Relaxed surfaces of BiAlTa6 (F4132)

Miller indices refer to the conventional cell with roughly a = 10.5 Å. A slab's termination, or an adsorbate's site, needn't be the most stable one. Unless it was free, the lattice is the bulk crystal's, which may come from another functional.

A (111) slab (8 Al, 8 Bi and 48 Ta atoms), relaxed in r2SCAN:
64
Lattice="7.4716 0 0 0 12.9412 0 0 0 27.1011" pbc="T T F"
Ta 5.927 0.318 7.745
Ta 1.088 1.18 7.747
Ta 0.51 11.411 7.75
Bi 3.824 2.419 8.087
Bi 7.378 8.505 8.148
Ta 2.658 12.254 9.112
Ta 6.79 2.627 9.151
Ta 1.69 4.551 9.209
Ta 6.415 5.627 9.174
Ta 3.039 9.138 9.204
Ta 5.568 11.014 9.152
Al 3.724 6.464 9.87
Al 0.019 12.934 9.958
Ta 4.742 0.463 10.433
Ta 1.78 2.173 10.437
Ta 1.017 10.321 10.421
Ta 0.855 6.873 10.501
Ta 5.456 8.699 10.544
Ta 4.788 3.857 10.555
Al 3.727 10.826 11.326
Al 0.002 4.27 11.36
Ta 2.688 4.83 11.891
Ta 5.675 6.391 11.882
Ta 2.824 8.185 11.87
Ta 6.565 1.667 11.978
Ta 6.489 11.292 11.97
Ta 1.917 12.895 11.977
Bi 3.731 2.17 12.798
Bi 0.004 8.609 12.844
Ta 4.617 9.254 13.533
Ta 1.945 10.773 13.533
Ta 4.623 12.342 13.529
Ta 0.887 2.756 13.572
Ta 5.681 4.326 13.568
Ta 0.881 5.844 13.568
Bi 3.74 6.489 14.257
Bi 7.467 12.928 14.303
Ta 2.83 0.49 15.123
Ta 5.653 2.203 15.124
Ta 2.753 3.806 15.131
Ta 6.56 6.913 15.231
Ta 1.939 8.707 15.219
Ta 6.424 10.268 15.21
Al 3.738 10.828 15.741
Al 7.463 4.272 15.775
Ta 1.053 11.241 16.546
Ta 1.72 6.399 16.557
Ta 4.591 8.226 16.6
Ta 1.006 1.694 16.668
Ta 4.753 4.777 16.68
Ta 5.515 12.925 16.664
Al 3.755 2.164 17.143
Al 7.46 8.634 17.231
Ta 1.832 4.084 17.95
Ta 6.775 5.96 17.897
Ta 2.679 9.471 17.928
Ta 5.426 10.547 17.892
Ta 3.054 12.471 17.95
Ta 6.394 2.844 17.989
Bi 3.642 6.593 18.953
Bi 0.089 12.679 19.014
Ta 4.824 0.977 19.354
Ta 2.191 1.838 19.356
Ta 4.246 3.687 19.351

A (111) slab (4 Al, 4 Bi and 24 Ta atoms), relaxed in r2SCAN with the first 12 atoms held:
32
Lattice="7.4716 0 0 -3.7358 6.4706 0 0 0 26.3385" pbc="T T F"
Al 0 4.314 11.263
Ta -0.856 1.663 11.898
Ta 2.724 4.898 11.898
Ta -1.868 6.381 11.898
Bi 3.736 2.157 12.788
Ta 0.856 2.831 13.551
Ta -1.712 4.314 13.551
Ta 0.856 5.797 13.551
Bi 0 0 14.313
Ta 2.88 0.494 15.203
Ta 5.604 2.247 15.203
Ta 2.724 3.73 15.203
Ta 5.914 0.249 7.649
Ta 0.994 1.224 7.649
Ta 4.299 4.997 7.649
Bi 3.736 2.157 8.096
Ta -0.752 2.603 9.077
Ta 1.858 4.518 9.077
Ta -1.106 5.82 9.077
Al 0 0 9.869
Ta 4.753 0.421 10.432
Ta 1.724 2.144 10.432
Ta 4.73 3.905 10.432
Al 0 4.314 15.753
Ta 0.863 1.743 16.597
Ta -2.658 4.851 16.597
Ta 1.794 6.347 16.597
Al 3.736 2.157 17.27
Ta -1.05 3.008 17.923
Ta 1.656 4.057 17.923
Ta -0.606 5.876 17.923
Bi 0 0 18.894

A (311) slab (8 Al, 8 Bi and 48 Ta atoms), relaxed in r2SCAN with the first 24 atoms held:
64
Lattice="7.4716 0 0 -3.7358 12.3903 0 0 0 27.5109" pbc="T T F"
Ta 5.604 2.394 11.499
Ta 4.748 5.233 11.499
Ta 0.856 11.428 11.499
Bi 0 0 11.831
Ta -0.856 7.016 12.096
Ta -1.712 10.137 12.229
Ta 2.88 0.868 12.362
Bi 3.736 7.885 12.627
Ta 1.012 2.652 12.959
Ta 1.868 5.491 12.959
Ta 0.856 8.847 12.959
Al 3.736 3.379 13.424
Ta -1.012 4.2 13.689
Ta 5.448 1.126 13.822
Ta 2.724 10.443 13.955
Al 0 11.264 14.22
Ta 4.592 5.796 14.685
Ta -1.868 9.152 14.685
Ta -2.724 11.991 14.685
Bi 0 6.758 15.017
Ta 2.88 1.385 15.282
Ta 2.024 4.506 15.415
Ta 2.88 7.627 15.548
Bi 0 2.253 15.813
Ta 1.106 0.261 7.646
Ta -1.153 9.077 7.809
Al 3.596 10.203 7.905
Ta 1.61 8.156 8.289
Ta 0.77 10.773 8.425
Bi 3.899 5.62 8.478
Ta 1.113 4.578 8.606
Ta 6.011 3.516 9.054
Ta 6.466 0.174 9.164
Ta -0.704 6.448 9.207
Bi 3.673 1.207 9.272
Ta -1.863 11.125 9.655
Ta 4.748 8.202 9.819
Ta 0.796 2.061 9.865
Al -0.026 8.959 10.319
Ta 1.794 6.722 10.525
Ta 2.655 9.779 10.514
Ta 2.739 3.665 10.778
Al 0.013 4.51 11.112
Ta 4.589 3.116 16.236
Ta 1.048 9.411 16.207
Ta 1.872 12.265 16.255
Al 3.752 10.115 16.527
Ta -0.999 10.962 16.9
Ta -1.092 4.861 17.09
Ta -1.938 7.907 17.104
Al 3.714 5.63 17.308
Ta 0.753 0.138 17.683
Ta 1.049 6.355 17.816
Ta 1.905 3.489 18.026
Bi 3.649 1.045 18.411
Ta 3.051 8.159 18.425
Ta 6.522 2.017 18.519
Ta 2.264 11.033 18.614
Ta -2.639 10.069 19.047
Ta 4.586 3.801 19.169
Bi 0.143 8.942 19.18
Ta 5.381 6.456 19.317
Al -0.106 4.421 19.666
Ta 2.677 5.563 19.839

A (211) slab (10 Al, 10 Bi and 60 Ta atoms), relaxed in r2SCAN with the first 32 atoms held:
80
Lattice="7.4716 0 0 0 18.3016 0 0 0 26.5831" pbc="T T F"
Ta 6.615 0.763 11.494
Ta 1.012 14.616 11.584
Ta 0.856 5.211 11.674
Ta 6.46 9.913 11.764
Ta 1.868 17.412 12.078
Bi 3.736 1.525 12.168
Ta 5.759 3.813 12.168
Bi 3.736 6.101 12.168
Al 3.736 10.676 12.168
Ta 5.448 12.964 12.168
Al 3.736 15.251 12.168
Ta 1.868 8.515 12.258
Ta 6.46 16.014 12.573
Ta 0.856 2.415 12.662
Ta 6.615 6.863 12.842
Ta 1.012 11.311 12.752
Ta 4.748 8.515 13.741
Ta 2.88 12.964 13.651
Ta 4.592 17.412 13.831
Ta 2.724 3.813 13.921
Ta 5.604 11.311 14.235
Bi 0 0 14.325
Al 0 4.575 14.325
Ta 1.712 6.863 14.325
Al 0 9.151 14.325
Bi 0 13.726 14.325
Ta 2.024 16.014 14.325
Ta 5.604 2.415 14.415
Ta 2.724 9.913 14.729
Ta 4.592 14.616 14.819
Ta 4.748 5.211 14.909
Ta 2.88 0.763 14.999
Ta 6.419 3.516 7.665
Bi 3.737 18.282 7.842
Ta 1.644 2.555 7.984
Al 3.656 4.601 7.997
Ta 6.871 0.872 8.579
Ta 0.886 5.156 8.617
Ta 4.825 2.283 9.495
Ta 2.811 6.771 9.533
Ta 2.696 15.829 9.698
Ta 5.654 5.249 9.789
Ta 4.788 11.168 9.763
Bi 7.412 7.708 9.878
Bi 0.098 12.265 9.893
Ta 1.796 0.856 9.98
Al 7.456 3.055 10.132
Ta 2.217 10.082 10.056
Ta 5.446 14.784 10.14
Al 7.467 16.802 10.085
Ta 2.684 3.735 10.458
Ta 4.603 17.405 10.577
Ta 4.486 8.494 10.691
Ta 3.019 12.933 10.7
Ta 6.719 6.93 15.807
Ta 0.807 11.355 15.9
Ta 1.018 2.414 16.011
Ta 6.403 16.058 16.079
Al 3.762 2.997 16.35
Ta 1.875 5.105 16.432
Al 3.719 16.83 16.405
Bi 3.825 7.711 16.547
Ta 5.985 9.831 16.465
Ta 5.53 0.778 16.583
Bi 3.67 12.087 16.633
Ta 1.884 14.588 16.678
Ta 1.016 8.624 16.757
Ta 6.392 3.883 16.889
Ta 6.472 13.069 16.928
Ta 1.025 17.483 17.011
Ta 4.297 5.137 17.92
Ta 3.049 0.769 17.961
Ta 4.511 14.707 17.958
Ta 1.118 12.733 18.398
Ta 2.209 3.444 18.518
Ta 5.371 17.253 18.538
Al 7.339 15.176 18.569
Ta 4.829 2.589 18.819
Bi 0.1 1.36 18.877
Ta 2.593 16.267 18.862

A (100) slab (4 Al, 4 Bi and 24 Ta atoms), relaxed in r2SCAN with the first 10 atoms held:
32
Lattice="7.4716 0 0 0 7.4716 0 0 0 25.3564" pbc="T T F"
Ta 5.604 1.712 11.412
Ta 1.868 5.759 11.412
Ta 2.724 0.856 12.623
Ta 4.748 6.615 12.623
Al 0 0 12.733
Bi 3.736 3.736 12.733
Ta 0.856 2.724 12.843
Ta 6.615 4.748 12.843
Ta 5.759 1.868 14.054
Ta 1.712 5.604 14.054
Bi 0 0 7.413
Al 3.736 3.736 7.625
Ta 2.802 1.023 7.814
Ta 4.67 6.449 7.814
Ta 5.32 1.701 8.698
Ta 2.151 5.771 8.698
Bi 0 3.736 10.005
Ta 2.917 2.662 10.108
Ta 4.555 4.809 10.108
Al 3.736 0 10.188
Ta 1.044 0.828 10.226
Ta 6.428 6.644 10.226
Al 0 3.736 15.2
Ta 0.819 1.06 15.279
Ta 6.653 6.412 15.279
Ta 2.628 2.941 15.383
Ta 4.844 4.531 15.383
Bi 3.736 0 15.545
Ta 5.841 2.159 16.683
Ta 1.631 5.313 16.683
Ta 0.918 2.776 17.545
Ta 6.554 4.695 17.545
